Relaxed structures from a DFT study of these cases:
- rock-salt MgO with 6 Be for Mg in 16 formula units; lowest arrangement found, stress-free
- wurtzite MgO with 6 Be for Mg in 16 formula units; lowest arrangement found, stress-free
- wurtzite BeO; stress-free

They can include metastable forms, forms that only their symmetry keeps from distorting, and reference structures, such as a clean host or a free molecule. Many lattices were held, and may come from another functional. Learned potentials proposed many of the starting structures, and made any amorphous part.

A crystal, started in the rock salt structure (6 Be, 10 Mg and 16 O atoms), loosely relaxed in PBEsol with the lattice free:
32
Lattice="4.2112 4.0715 4.1973 4.0318 4.1841 -4.1305 -4.2837 4.2565 -4.3099" pbc="T T T"
Mg 1.709 8.363 -6.357
O -0.383 6.338 -4.466
O -2.425 4.392 -4.363
O 1.869 8.301 -4.293
Mg 3.86 4.349 -4.179
O 3.661 6.379 -4.226
Be -1.81 5.786 -4.023
Be 2.361 10.805 -3.896
Be 2.209 6.801 -3.831
O -0.218 4.193 -2.382
Mg -0.098 6.284 -2.335
O 1.905 6.537 -2.309
O 4.038 8.479 -2.234
Mg 1.945 8.592 -2.172
O 5.859 10.36 -2.181
Mg -0.268 2.143 -2.102
O 3.891 4.266 -2.07
Mg 4.007 6.35 -2.104
Be 2.495 3.617 -1.611
Be 4.457 9.887 -1.617
O -0.223 6.32 -0.3
Mg -0.026 4.275 -0.222
O 2.007 4.254 -0.25
Mg 1.886 6.353 -0.177
O 6.065 7.947 -0.132
Mg 4.134 4.279 -0.002
O 3.944 6.371 -0.028
Be 4.613 7.753 0.426
O 2.049 2 1.716
Mg 2.052 4.015 1.909
O 6.139 6.355 1.916
O 4.072 4.203 2.013

A crystal, started in the rock salt structure (6 Be, 10 Mg and 16 O atoms), relaxed in PBEsol with the lattice free:
32
Lattice="3.9347 3.9117 4.4264 3.8737 3.909 -4.3636 -4.4951 4.4692 -4.424" pbc="T T T"
O 1.112 6.719 -6.552
Mg -0.876 6.876 -6.641
Be -2.018 5.558 -4.676
O 1.214 4.614 -4.565
Be 1.722 9.589 -4.638
Mg 3.078 4.196 -4.376
Mg 0.937 6.502 -4.412
O -0.984 6.808 -4.353
O 2.974 10.679 -4.305
O -1.448 4.107 -4.061
O 1.996 8.077 -4.117
Be 2.238 7.839 -2.515
Be -1.669 4.037 -2.449
O 3.773 7.392 -2.428
O 2.972 4.278 -2.155
Mg 4.435 5.612 -2.247
Mg -0.8 6.794 -2.249
Mg 5.215 8.642 -2.161
O 0.142 3.688 -2.139
O 1.159 6.462 -2.148
O -2.162 5.475 -1.9
Be 1.469 4.836 -1.783
O 1.884 9.275 -1.849
Mg 0.017 3.522 -0.063
O 1.457 4.823 -0.067
Mg 1.097 6.709 -0.05
O 0.759 1.562 0.011
Mg 3.298 4.296 0.099
O 4.618 5.827 0.173
Be 4.103 7.507 0.462
O 3.234 4.222 2.209
Mg 4.619 5.601 2.262

A crystal, started in the rock salt structure (6 Be, 10 Mg and 16 O atoms), relaxed in r2SCAN+rVV10 with the lattice free:
32
Lattice="3.9224 3.8989 4.3916 3.8659 3.8966 -4.3333 -4.4803 4.454 -4.3892" pbc="T T T"
Mg -0.869 6.858 -6.587
O 1.108 6.698 -6.507
Be -2.006 5.539 -4.646
Be 1.73 9.547 -4.613
O 1.217 4.598 -4.532
Mg 0.939 6.478 -4.374
Mg 3.075 4.186 -4.344
O -0.972 6.786 -4.322
O 2.969 10.649 -4.277
O 2.003 8.043 -4.095
O -1.444 4.086 -4.042
Be 2.243 7.823 -2.497
Be -1.668 4.025 -2.438
O 3.765 7.373 -2.399
Mg 4.423 5.599 -2.214
Mg -0.796 6.778 -2.227
Mg 5.208 8.617 -2.155
O 0.146 3.668 -2.117
O 2.967 4.267 -2.134
O 1.15 6.437 -2.131
O -2.151 5.46 -1.896
Be 1.465 4.817 -1.769
O 1.875 9.255 -1.846
Mg 0.022 3.501 -0.058
O 0.749 1.561 0.015
O 1.451 4.803 -0.049
Mg 1.09 6.68 -0.044
Mg 3.285 4.279 0.096
O 4.598 5.8 0.156
Be 4.092 7.482 0.437
O 3.227 4.212 2.193
Mg 4.601 5.588 2.242

A crystal, started in the rock salt structure (6 Be, 10 Mg and 16 O atoms), relaxed in LDA with the lattice free:
32
Lattice="3.8994 3.8791 4.3526 3.8419 3.8773 -4.2942 -4.4537 4.4317 -4.351" pbc="T T T"
O 1.107 6.665 -6.453
Mg -0.865 6.818 -6.524
Be -2.005 5.513 -4.596
Be 1.714 9.507 -4.566
O 1.21 4.575 -4.491
Mg 3.058 4.167 -4.301
Mg 0.934 6.446 -4.336
O -0.97 6.751 -4.288
O 2.95 10.593 -4.241
O 1.986 8.007 -4.058
O -1.431 4.071 -4.008
Be 2.218 7.774 -2.47
Be -1.643 4.002 -2.409
O 3.738 7.333 -2.375
Mg 4.398 5.571 -2.187
Mg -0.791 6.743 -2.205
O 0.141 3.655 -2.106
O 2.947 4.244 -2.116
O 1.149 6.407 -2.116
Mg 5.174 8.573 -2.139
O -2.136 5.428 -1.879
Be 1.451 4.794 -1.756
O 1.862 9.202 -1.83
Mg 0.016 3.484 -0.058
O 1.439 4.779 -0.056
O 0.755 1.554 0.016
Mg 1.086 6.651 -0.039
Mg 3.267 4.257 0.09
O 4.575 5.776 0.15
Be 4.064 7.443 0.434
O 3.209 4.192 2.172
Mg 4.577 5.561 2.22

A crystal, started in the wurtzite structure (6 Be, 10 Mg and 16 O atoms), relaxed in PBEsol with the lattice free:
32
Lattice="6.44 -0.0089 -0.0007 -0.0083 5.3083 4.4477 0.0071 -5.3115 4.451" pbc="T T T"
O 4.561 -0.742 1.63
O 1.752 -1.11 1.914
O 6.252 1.573 1.893
O 3.469 1.901 1.889
Mg 1.71 0.916 2.049
Mg 6.246 -1.729 2.058
Be 3.332 -1.709 2.25
Be 4.774 0.815 2.24
O 4.806 0.623 3.84
O 3.455 -1.655 3.862
O 3.447 3.655 3.861
O 1.679 -4.355 4.153
O 6.222 -1.681 4.16
O 1.672 0.955 4.152
O 6.214 3.629 4.158
Mg 6.343 -3.649 4.301
Mg 3.402 -3.511 4.338
Mg 1.668 -0.998 4.285
Mg 6.335 1.661 4.299
Mg 3.394 1.799 4.337
Mg 1.661 4.312 4.284
Be 4.736 -0.856 4.449
Be 4.729 4.454 4.448
O 4.56 -0.743 6.079
O 6.251 1.572 6.342
O 3.468 1.899 6.339
O 1.752 -1.111 6.364
Mg 6.245 -1.73 6.507
Mg 1.709 0.914 6.498
Be 3.332 -1.711 6.699
Be 4.773 0.814 6.689
O 4.806 0.621 8.289

A crystal, started in the wurtzite structure (6 Be, 10 Mg and 16 O atoms), loosely relaxed in r2SCAN+rVV10 with the lattice free:
32
Lattice="6.4274 -0.0116 -0.0012 -0.0109 5.3018 4.4037 0.009 -5.3047 4.4067" pbc="T T T"
O 4.561 -0.749 1.625
O 1.747 -1.103 1.898
O 6.242 1.572 1.878
O 3.456 1.891 1.875
Mg 6.243 -1.733 2.023
Mg 1.703 0.913 2.012
Be 3.33 -1.706 2.232
Be 4.765 0.807 2.223
O 3.444 -1.654 3.835
O 4.795 0.624 3.815
O 3.434 3.649 3.834
O 1.676 -4.351 4.118
O 6.215 -1.684 4.119
O 1.666 0.952 4.116
O 6.205 3.619 4.118
Mg 6.334 -3.644 4.243
Mg 1.662 -0.994 4.228
Mg 6.324 1.659 4.242
Mg 1.652 4.309 4.227
Mg 3.391 -3.506 4.284
Mg 3.381 1.797 4.283
Be 4.722 -0.853 4.41
Be 4.712 4.45 4.408
O 4.56 -0.75 6.03
O 1.746 -1.104 6.304
O 6.241 1.57 6.284
O 3.455 1.89 6.28
Mg 6.242 -1.734 6.428
Mg 1.702 0.911 6.417
Be 3.329 -1.708 6.637
Be 4.764 0.806 6.628
O 4.794 0.623 8.22

A crystal, started in the wurtzite structure (6 Be, 10 Mg and 16 O atoms), loosely relaxed in LDA with the lattice free:
32
Lattice="6.3962 -0.0069 -0.0003 -0.0065 5.2691 4.3622 0.0058 -5.2734 4.3667" pbc="T T T"
O 4.531 -0.737 1.612
O 1.74 -1.102 1.888
O 6.21 1.565 1.867
O 3.445 1.886 1.863
Mg 6.207 -1.713 2.003
Mg 1.698 0.909 1.988
Be 3.312 -1.696 2.206
Be 4.741 0.808 2.197
O 3.432 -1.64 3.802
O 4.774 0.618 3.78
O 3.426 3.631 3.799
O 1.667 -4.325 4.088
O 6.18 -1.665 4.09
O 1.661 0.947 4.086
O 6.173 3.606 4.088
Mg 6.299 -3.619 4.2
Mg 3.376 -3.484 4.241
Mg 1.654 -0.993 4.185
Mg 6.293 1.653 4.197
Mg 3.369 1.787 4.239
Mg 1.648 4.279 4.183
Be 4.704 -0.849 4.369
Be 4.697 4.422 4.366
O 4.53 -0.739 5.976
O 6.21 1.563 6.232
O 3.445 1.884 6.228
O 1.739 -1.104 6.252
Mg 6.207 -1.715 6.367
Mg 1.697 0.907 6.352
Be 3.312 -1.698 6.571
Be 4.74 0.806 6.561
O 4.773 0.616 8.144
